Relaxed structures from a DFT study of an ordered monolayer of the thiol C6H6S (R-SH → RS* + ½ H2, R = phenyl) on bare Ru(0001)

They can include metastable forms, forms that only their symmetry keeps from distorting, and reference structures, such as a clean host or a free molecule. Many lattices were held, and may come from another functional. Learned potentials proposed many of the starting structures, and made any amorphous part.

A slab (12 C, 10 H, 28 Ru and 2 S atoms), relaxed in rev-vdW-DF2 with the first 14 atoms held:
52
Lattice="-9.4395 2.3357 0 0 -4.6713 0 0 0 30" pbc="T T F"
Ru -5.394 -3.114 1
Ru -2.697 -3.114 1
Ru 0 -3.114 1
Ru -6.742 -0.779 1
Ru -4.045 -0.779 1
Ru -1.349 -0.779 1
Ru -8.091 1.557 1
Ru -1.349 -3.893 3.126
Ru -8.091 -1.557 3.126
Ru -5.394 -1.557 3.126
Ru -2.697 -1.557 3.126
Ru 0 -1.557 3.126
Ru -6.742 0.779 3.126
Ru -4.045 0.779 3.126
Ru -5.396 -3.118 5.248
Ru -1.344 -0.78 5.249
Ru -2.696 -3.113 5.27
Ru -9.437 -0.781 5.274
Ru -6.742 -0.78 5.273
Ru -4.044 -0.776 5.271
Ru -8.089 1.548 5.275
Ru -1.347 -3.887 7.35
Ru -2.687 -1.559 7.345
Ru -8.089 -1.528 7.318
Ru -5.396 -1.549 7.348
Ru -4.051 0.775 7.348
Ru -9.398 0.745 7.375
Ru -6.778 0.747 7.372
S -5.438 -3.111 9.056
S -1.315 -0.781 9.053
C -5.59 -3.188 10.83
C -1.352 -0.833 10.833
H -7.01 -0.138 10.752
H -2.788 -3.892 10.964
H -9.378 -0.125 10.95
H -4.175 -1.581 11.155
C -6.449 0.54 11.402
C -0.566 -1.766 11.516
C -2.188 0.055 11.522
C -4.836 -2.315 11.623
C -6.551 0.475 12.791
C -0.619 -1.802 12.91
C -2.229 0.005 12.914
C -4.954 -2.39 13.01
H -7.199 -0.276 13.246
H -0.027 -2.543 13.452
H -2.875 0.701 13.452
H -4.375 -1.703 13.631
C -1.444 -0.919 13.61
C -5.812 1.345 13.597
H -1.479 -0.954 14.702
H -5.899 1.288 14.685

A slab (12 C, 10 H, 28 Ru and 2 S atoms), relaxed in rev-vdW-DF2 with the first 14 atoms held:
52
Lattice="-5.394 -4.6713 0 1.3485 -7.007 0 0 0 30" pbc="T T F"
Ru -4.045 -10.121 1
Ru -2.697 -7.786 1
Ru 0 -7.786 1
Ru -4.045 -5.45 1
Ru -1.348 -5.45 1
Ru -2.697 -3.114 1
Ru 0 -3.114 1
Ru -4.045 -8.564 3.126
Ru -1.348 -8.564 3.126
Ru -2.697 -6.228 3.126
Ru 0 -6.228 3.126
Ru -4.045 -3.893 3.126
Ru -1.348 -3.893 3.126
Ru 0 -1.557 3.126
Ru -4.046 -10.122 5.251
Ru -2.697 -7.777 5.281
Ru 0.002 -7.78 5.268
Ru -1.36 -5.461 5.259
Ru -4.03 -5.446 5.263
Ru -2.705 -3.114 5.273
Ru 0.006 -3.122 5.271
Ru -2.7 -6.223 7.339
Ru 0 -1.588 7.341
Ru -4.026 -8.532 7.362
Ru -1.347 -8.521 7.362
Ru -0.038 -6.218 7.352
Ru -4.048 -3.93 7.366
Ru -1.376 -3.9 7.357
S -4.095 -10.127 9.066
S -1.242 -2.39 9.149
H -4.13 -5.965 10.114
H -0.827 -6.703 10.552
C 1.04 -5.647 10.821
C -0.455 -2.437 10.758
C -4.632 -6.446 10.961
H -2.54 -9.261 11.329
C -0.087 -6.343 11.276
H -2.041 -3.619 11.633
C -3.392 -9.831 11.711
C -1.111 -3.075 11.817
C -4.092 -6.397 12.245
H -3.148 -5.869 12.409
C -0.224 -6.583 12.643
H -1.088 -7.147 13.007
C -3.542 -10.083 13.074
C -0.563 -3.011 13.097
C -4.756 -7.001 13.316
C 0.748 -6.131 13.54
H -2.79 -9.714 13.778
H -1.07 -3.51 13.927
H -4.334 -6.948 14.323
H 0.644 -6.34 14.607

A slab (12 C, 10 H, 28 Ru and 2 S atoms), relaxed in rev-vdW-DF2 with the first 14 atoms held:
52
Lattice="-9.4395 2.3357 0 0 -4.6713 0 0 0 30" pbc="T T F"
Ru -5.394 -3.114 1
Ru -2.697 -3.114 1
Ru 0 -3.114 1
Ru -6.742 -0.779 1
Ru -4.045 -0.779 1
Ru -1.349 -0.779 1
Ru -8.091 1.557 1
Ru -1.349 -3.893 3.126
Ru -8.091 -1.557 3.126
Ru -5.394 -1.557 3.126
Ru -2.697 -1.557 3.126
Ru 0 -1.557 3.126
Ru -6.742 0.779 3.126
Ru -4.045 0.779 3.126
Ru -1.344 -0.78 5.25
Ru -5.397 -3.115 5.251
Ru -2.699 -3.11 5.276
Ru -9.437 -0.78 5.27
Ru -6.741 -0.78 5.267
Ru -4.042 -0.775 5.275
Ru -8.089 1.548 5.277
Ru -1.342 -3.89 7.34
Ru -5.399 -1.56 7.344
Ru -8.087 -1.527 7.315
Ru -2.687 -1.561 7.353
Ru -9.394 0.746 7.375
Ru -6.772 0.751 7.369
Ru -4.049 0.772 7.356
S -5.46 -3.081 9.083
S -1.292 -0.75 9.058
H -7.264 -1.166 10.26
H -2.639 -3.527 10.721
C -5.904 -2.765 10.789
C -1.236 -0.493 10.822
C -6.825 -1.751 11.078
H -9.227 0.279 11.151
C -2.04 -4.164 11.379
C -0.413 -1.292 11.621
H -4.642 0.331 11.563
C -5.324 1.147 11.808
C -7.15 -1.497 12.407
H -7.866 -0.709 12.643
C -2.041 -3.986 12.762
C -0.418 -1.095 13.002
C -5.642 -3.239 13.138
H -2.66 -3.2 13.201
C -6.553 -2.226 13.44
C -1.234 -0.117 13.575
H -9.221 0.625 13.641
H -5.186 0.841 13.937
H -6.805 -2.005 14.48
H -1.231 0.03 14.658

A slab (12 C, 10 H, 32 Ru and 2 S atoms), relaxed in rev-vdW-DF2 with the first 16 atoms held:
56
Lattice="0 9.3427 0 -5.394 0 0 0 0 30" pbc="T T F"
Ru -2.697 1.557 1
Ru 0 1.557 1
Ru -4.045 3.893 1
Ru -1.349 3.893 1
Ru -2.697 6.228 1
Ru 0 6.228 1
Ru -4.045 8.564 1
Ru -1.349 8.564 1
Ru -4.045 0.779 3.126
Ru -1.349 0.779 3.126
Ru -2.697 3.114 3.126
Ru 0 3.114 3.126
Ru -4.045 5.45 3.126
Ru -1.349 5.45 3.126
Ru -2.697 7.786 3.126
Ru 0 7.786 3.126
Ru -5.393 1.558 5.273
Ru -2.701 1.555 5.273
Ru -4.047 3.884 5.265
Ru -1.348 3.886 5.253
Ru -2.693 6.226 5.273
Ru -0.002 6.229 5.272
Ru -4.045 8.557 5.253
Ru -1.347 8.555 5.265
Ru -1.349 0.774 7.304
Ru -4.045 5.445 7.302
Ru -4.047 0.811 7.363
Ru -5.369 3.097 7.366
Ru -2.723 3.098 7.366
Ru -1.348 5.482 7.363
Ru -2.67 7.767 7.366
Ru -0.023 7.769 7.366
S -1.364 3.879 9.05
S -4.029 8.549 9.051
H -2.94 2.097 10.656
H -2.436 6.816 10.696
C -1.387 3.595 10.811
C -4.038 8.265 10.812
H -0.251 0.333 11.169
H -5.23 5.057 11.208
C -2.264 2.634 11.33
C -3.144 7.332 11.353
C -0.513 4.312 11.637
C -4.955 8.953 11.616
C -2.253 2.383 12.703
C -3.181 7.081 12.726
C -0.517 4.051 13.008
C -4.977 8.692 12.986
H -2.934 1.632 13.114
H -2.488 6.351 13.153
C -1.382 3.088 13.541
C -4.095 7.757 13.541
H -0.301 9.22 13.619
H -5.229 4.603 13.659
H -1.378 2.888 14.615
H -4.12 7.557 14.615

A slab (12 C, 10 H, 32 Ru and 2 S atoms), relaxed in rev-vdW-DF2 with the first 16 atoms held:
56
Lattice="-6.7425 -2.3357 0 1.3485 -7.007 0 0 0 30" pbc="T T F"
Ru -5.394 -7.786 1
Ru -2.697 -7.786 1
Ru -4.045 -5.45 1
Ru -1.349 -5.45 1
Ru -5.394 -3.114 1
Ru -2.697 -3.114 1
Ru 0 -3.114 1
Ru -1.349 -0.779 1
Ru -4.045 -8.564 3.126
Ru -5.394 -6.228 3.126
Ru -2.697 -6.228 3.126
Ru 0 -6.228 3.126
Ru -4.046 -3.893 3.126
Ru -1.349 -3.893 3.126
Ru -2.697 -1.557 3.126
Ru 0 -1.557 3.126
Ru -4.051 -5.446 5.245
Ru -1.353 -0.774 5.245
Ru -5.398 -7.779 5.269
Ru -2.698 -7.79 5.269
Ru -1.345 -5.448 5.273
Ru -5.392 -3.111 5.271
Ru -2.702 -3.11 5.268
Ru 0.001 -3.117 5.272
Ru -4.016 -8.58 7.323
Ru -1.319 -3.908 7.324
Ru -5.433 -6.239 7.377
Ru -2.683 -6.237 7.351
Ru -0.006 -6.18 7.376
Ru -4.054 -3.847 7.376
Ru -2.739 -1.571 7.373
Ru 0.011 -1.563 7.354
S -4.037 -5.435 9.045
S -1.376 -0.76 9.045
H -5.271 -3.483 10.736
C -4.226 -5.373 10.817
C -1.553 -0.722 10.819
H -2.154 -2.799 10.927
H 0.349 -5.64 10.951
H -3.194 -7.251 11.14
C -4.899 -4.283 11.383
C 0.047 -6.535 11.506
C -1.954 -1.883 11.491
C -3.728 -6.417 11.606
C -5.089 -4.251 12.764
C -0.107 -6.511 12.893
C -2.102 -1.843 12.877
C -3.923 -6.366 12.987
H -5.628 -3.411 13.211
H 0.08 -5.581 13.436
H -2.417 -2.745 13.408
H -3.535 -7.174 13.612
C -4.604 -5.29 13.566
C -1.854 -0.656 13.578
H -4.756 -5.259 14.648
H -0.628 -7.637 14.663

A slab (12 C, 10 H, 32 Ru and 2 S atoms), relaxed in rev-vdW-DF2 with the first 16 atoms held:
56
Lattice="-2.697 9.3427 0 -5.394 0 0 0 0 30" pbc="T T F"
Ru -5.394 1.557 1
Ru -2.697 1.557 1
Ru -4.045 3.893 1
Ru -1.349 3.893 1
Ru -5.394 6.228 1
Ru -2.697 6.228 1
Ru -6.742 8.564 1
Ru -4.045 8.564 1
Ru -4.045 0.779 3.126
Ru -1.349 0.779 3.126
Ru -5.394 3.114 3.126
Ru -2.697 3.114 3.126
Ru -6.742 5.45 3.126
Ru -4.045 5.45 3.126
Ru -5.394 7.786 3.126
Ru -2.697 7.786 3.126
Ru -4.046 3.895 5.248
Ru -5.397 1.561 5.282
Ru -2.693 1.56 5.278
Ru -1.348 3.886 5.28
Ru -5.387 6.236 5.281
Ru -2.707 6.231 5.279
Ru -6.742 8.558 5.254
Ru -4.046 8.566 5.26
Ru -1.349 0.821 7.322
Ru -6.744 5.452 7.307
Ru -4.046 0.779 7.356
Ru -5.426 3.09 7.377
Ru -2.662 3.089 7.378
Ru -4.046 5.488 7.372
Ru -5.364 7.774 7.359
Ru -2.726 7.772 7.357
S -4.034 3.887 9.048
S -6.756 8.488 9.069
H -3.164 6.821 10.57
H -2.218 2.493 10.764
C -4.019 3.685 10.82
C -6.777 8.028 10.796
H -5.817 4.861 11.12
C -2.394 7.179 11.262
H -4.979 9.142 11.253
C -3.001 2.92 11.401
C -5.033 4.261 11.595
C -5.77 8.498 11.648
C -2.393 6.801 12.607
C -3.011 2.718 12.781
C -5.03 4.046 12.973
H -3.177 6.134 12.975
C -5.786 8.117 12.989
H -2.22 2.121 13.242
C -6.793 7.274 13.47
C -4.026 3.273 13.567
H -5.824 4.486 13.583
H -4.999 8.475 13.66
H -6.799 6.978 14.522
H -4.033 3.104 14.647

A slab (6 C, 5 H, 20 Ru and 1 S atoms), relaxed in rev-vdW-DF2 with the first 10 atoms held:
32
Lattice="-6.7425 -2.3357 0 0 -4.6713 0 0 0 30" pbc="T T F"
Ru -4.045 -5.45 1
Ru -5.394 -3.114 1
Ru -2.697 -3.114 1
Ru 0 -3.114 1
Ru -1.349 -0.779 1
Ru -5.394 -6.228 3.126
Ru -4.045 -3.893 3.126
Ru -1.349 -3.893 3.126
Ru -2.697 -1.557 3.126
Ru 0 -1.557 3.126
Ru -4.045 -5.459 5.254
Ru -6.731 -5.446 5.27
Ru -5.396 -3.119 5.276
Ru -2.694 -3.122 5.254
Ru -1.335 -0.78 5.284
Ru -4.068 -3.886 7.329
Ru -1.335 -3.881 7.324
Ru -2.686 -1.535 7.347
Ru -5.366 -6.258 7.361
Ru -6.737 -3.897 7.389
H -1.592 -3.67 9.194
C -1.525 -2.515 9.235
S -4.364 -2.637 9.275
C -2.773 -1.861 9.6
H -6.16 -4.982 9.791
C -0.319 -2.031 9.871
C -2.766 -5.475 10.542
H -3.721 -5.017 10.814
C -0.372 -1.004 10.817
C -1.589 -5.066 11.155
H -6.198 -3.04 11.328
H -1.616 -4.274 11.908

A slab (6 C, 5 H, 20 Ru and 1 S atoms), relaxed in rev-vdW-DF2 with the first 10 atoms held:
32
Lattice="-6.7425 -2.3357 0 0 -4.6713 0 0 0 30" pbc="T T F"
Ru -4.045 -5.45 1
Ru -5.394 -3.114 1
Ru -2.697 -3.114 1
Ru 0 -3.114 1
Ru -1.349 -0.779 1
Ru -5.394 -6.228 3.126
Ru -4.045 -3.893 3.126
Ru -1.349 -3.893 3.126
Ru -2.697 -1.557 3.126
Ru 0 -1.557 3.126
Ru -1.346 -0.785 5.242
Ru -4.044 -5.456 5.264
Ru -5.392 -3.122 5.263
Ru -2.694 -3.117 5.282
Ru 0.001 -3.117 5.282
Ru -5.34 -6.224 7.329
Ru -4.095 -3.886 7.33
Ru -6.687 -3.93 7.383
Ru -1.346 -3.896 7.354
Ru -2.746 -1.594 7.38
S -1.334 -0.826 9.041
H -6.401 -4.805 10.695
C -1.369 -1.153 10.795
H -3.088 -4.553 11.13
C -0.419 -2.023 11.342
C -2.364 -5.236 11.583
C -0.483 -2.318 12.704
C -2.411 -0.867 12.943
H -6.502 -5.349 13.138
C -1.476 -1.745 13.504
H -3.181 -5.082 13.569
H -1.524 -1.984 14.568

A slab (6 C, 5 H, 20 Ru and 1 S atoms), relaxed in rev-vdW-DF2 with the first 10 atoms held:
32
Lattice="-6.7425 -2.3357 0 0 -4.6713 0 0 0 30" pbc="T T F"
Ru -4.045 -5.45 1
Ru -5.394 -3.114 1
Ru -2.697 -3.114 1
Ru 0 -3.114 1
Ru -1.349 -0.779 1
Ru -5.394 -6.228 3.126
Ru -4.045 -3.893 3.126
Ru -1.349 -3.893 3.126
Ru -2.697 -1.557 3.126
Ru 0 -1.557 3.126
Ru -1.347 -0.784 5.243
Ru -4.042 -5.458 5.273
Ru -5.395 -3.123 5.273
Ru -2.693 -3.118 5.276
Ru -0.001 -3.116 5.274
Ru -5.357 -6.227 7.33
Ru -4.08 -3.892 7.33
Ru -1.347 -3.924 7.334
Ru -6.688 -3.927 7.394
Ru -2.748 -1.592 7.393
S -1.345 -0.799 9.074
C -1.326 -4.647 10.663
H -3.484 -4.521 10.756
H -5.907 -2.291 10.76
C -2.538 -4.259 11.243
C -0.097 -4.319 11.245
C -0.089 -3.562 12.418
C -2.511 -3.504 12.416
H -5.877 -5.617 12.871
H -3.452 -3.178 12.868
C -1.291 -3.148 13
H -1.277 -2.538 13.906
